Relaxed structures: AuAl with Pt on 1 of 12 Au sites and Zn on 4 of 12 Al sites

The cell and atoms relaxed within their starting symmetry. The learned potential PET-MAD chose the sites of any additives.

The crystal (Al8Au11PtZn4), relaxed in r2SCAN:
24
Lattice="6.9516 0.0016 0.1473 -1.7307 7.1098 0.0354 -1.864 -3.9405 8.1199" pbc="T T T"
Au -1.277 5.688 0.075
Zn 1.234 6.158 1.056
Au 3.096 4.321 1.27
Al 1.357 2.433 1.415
Zn 5.617 3.419 1.551
Au 3.877 1.48 1.682
Al 5.65 -0.385 1.836
Au 1.157 0.083 2.544
Au 0.475 4.434 2.969
Al 2.929 4.797 3.821
Zn 0.331 2.071 4.078
Au 4.765 3.05 4.091
Au -1.452 0.121 4.222
Zn 2.972 1.114 4.169
Al 0.426 -1.623 4.52
Au 2.94 -1.243 5.411
Au 2.123 3.073 5.768
Al -2.288 3.575 6.441
Au -0.483 1.715 6.611
Al -2.141 -0.257 6.815
Al 1.98 0.705 6.834
Pt 0.291 -1.177 7.016
Al 2.073 -2.95 7.287
Au 4.632 -2.552 8.151
